Relaxed surfaces of CdAsP (I212121)

Miller indices refer to the conventional cell with roughly a = 4.6 Å, b = 7.9 Å, c = 8.1 Å. A slab's termination, or an adsorbate's site, needn't be the most stable one. Unless it was free, the lattice is the bulk crystal's, which may come from another functional.

A (112) slab (10 As, 10 Cd and 10 P atoms), relaxed in r2SCAN with the first 8 atoms held:
30
Lattice="6.044 0 0 2.9773 8.3594 0 0 0 27.0163" pbc="T T F"
P 1.488 3.548 11.321
Cd 7.002 6.697 12.86
As 4.669 5.272 13.022
As 0.715 0.491 13.35
Cd 2.893 3.245 13.512
P 3.022 0.631 13.633
P 3.234 6.714 14.156
Cd 5.771 1.503 15.695
As 4.036 7.403 6.884
As 6.2 2.583 7.561
Cd 3.338 0.044 7.717
P 2.46 2.671 7.924
Cd 3.197 5.144 7.912
P 5.819 0.389 8.323
Cd 5.326 3.533 9.898
As 2.92 2.135 10.165
Cd 1.14 0.077 10.523
As 7.979 5.695 10.523
P 4.245 5.823 10.804
As 3.414 0.08 15.848
As 2.414 3.614 16.245
Cd 4.898 6.253 16.207
P 4.708 3.715 16.64
P 1.942 1.472 17.028
Cd 7.514 4.596 18.607
Cd 3.71 0.914 18.86
As 5.116 3.167 18.896
P 6.167 6.78 18.964
As 4.158 6.643 19.815
P 3.6 4.463 20.063

A (011) slab (12 As, 12 Cd and 12 P atoms), relaxed in r2SCAN:
36
Lattice="4.5942 0 0 0 11.181 0 0 0 31.1112" pbc="T T F"
Cd 4.049 9.555 7.753
As 3.386 5.181 8.839
P 0.093 3.266 8.959
As 1.259 10.941 8.966
P 2.136 8.767 9.111
Cd 0.51 6.811 9.98
Cd 3.037 1.709 10.103
P 2.351 5.284 10.94
P 4.544 10.887 10.916
As 1.118 3.294 11.062
As 3.445 8.816 11.064
Cd 1.669 10.067 12.747
Cd 3.973 4.465 12.795
As 3.444 0.089 14.446
As 1.141 5.672 14.516
P 2.294 3.655 14.639
P 4.582 9.238 14.568
Cd 0.612 1.882 15.556
Cd 2.91 7.472 15.556
P 2.294 0.108 16.472
P 4.582 5.706 16.543
As 1.141 9.272 16.595
As 3.444 3.674 16.665
Cd 3.973 10.479 18.317
Cd 1.669 4.877 18.365
As 1.118 0.469 20.049
As 3.445 6.128 20.047
P 4.544 4.057 20.195
P 2.351 9.661 20.171
Cd 3.037 2.055 21.008
Cd 0.51 8.133 21.132
P 2.136 6.177 22
As 1.259 4.003 22.145
P 0.093 0.498 22.152
As 3.386 9.764 22.272
Cd 4.049 5.389 23.359

A (010) slab (16 As, 16 Cd and 16 P atoms), relaxed in r2SCAN with the first 18 atoms held:
48
Lattice="8.1754 0 0 0 9.1885 0 0 0 28.1697" pbc="T T F"
Cd 6.132 0.621 11.445
Cd 2.044 1.677 11.445
Cd 6.132 5.215 11.445
Cd 2.044 6.271 11.445
As 0 3.446 11.887
As 0 8.04 11.887
P 1.399 0 13.352
P 6.777 2.297 13.352
P 1.399 4.594 13.352
P 6.777 6.891 13.352
As 0 1.149 14.817
As 0 5.743 14.817
Cd 2.044 2.918 15.259
Cd 6.132 3.974 15.259
Cd 2.044 7.512 15.259
Cd 6.132 8.568 15.259
As 4.088 1.149 15.701
As 4.088 5.743 15.701
As 0.329 8.829 6.24
Cd 1.407 1.721 7.288
Cd 2.057 7.415 7.552
As 1.242 4.304 7.704
Cd 6.524 8.657 7.86
As 4.158 0.979 8.021
As 4.232 5.788 7.968
Cd 7.097 3.863 8.706
P 2.733 4.821 9.429
P 5.39 2.22 9.538
P 5.548 6.875 9.531
P 2.781 9.105 9.583
As 3.983 3.454 10.899
As 4.161 7.995 11.083
P 2.672 0.011 17.163
P 5.478 2.302 17.166
P 2.696 4.591 17.165
P 5.505 6.88 17.163
As 4.086 3.445 18.639
As 4.088 8.04 18.602
Cd 6.116 0.546 18.971
Cd 2.059 6.346 18.972
Cd 2.11 1.651 19.165
Cd 6.061 5.239 19.167
As 8.174 3.446 19.313
As 0 8.041 19.928
P 7.44 1.75 20.799
P 0.734 5.142 20.799
P 1.014 0.493 21.242
P 7.159 6.4 21.241

A (121) slab (10 As, 10 Cd and 10 P atoms), relaxed in r2SCAN with the first 9 atoms held:
30
Lattice="6.044 0 0 -2.261 8.5809 0 0 0 26.8618" pbc="T T F"
P 2.507 4.122 11.231
Cd 4.784 2.835 11.386
As -0.673 6.036 12.714
Cd 1.618 0.902 13.402
As 2.049 3.606 13.455
P -0.258 3.905 13.557
P 0.761 7.351 13.993
Cd 3.038 6.065 14.148
As -0.158 0.685 15.476
As 0.424 8.304 7
P 0.935 6.12 7.361
As 2.956 5.91 8.161
P 4.186 0.946 8.272
Cd 3.17 3.286 8.277
Cd -1.78 8.272 8.533
As 1.017 2.865 9.917
As 3.724 0.458 10.53
P 1.418 0.725 10.747
Cd 1.376 6.386 10.831
Cd -0.211 4.106 16.237
As 0.303 6.827 16.208
P 4.032 7.122 16.311
P 1.268 1.986 16.768
Cd 3.601 0.753 17.023
As 4.219 3.922 18.419
Cd -1.152 7.443 18.923
As 0.76 1.508 19.022
Cd 1.676 4.285 19.111
P 4.503 1.727 19.215
P -0.526 5.205 19.901
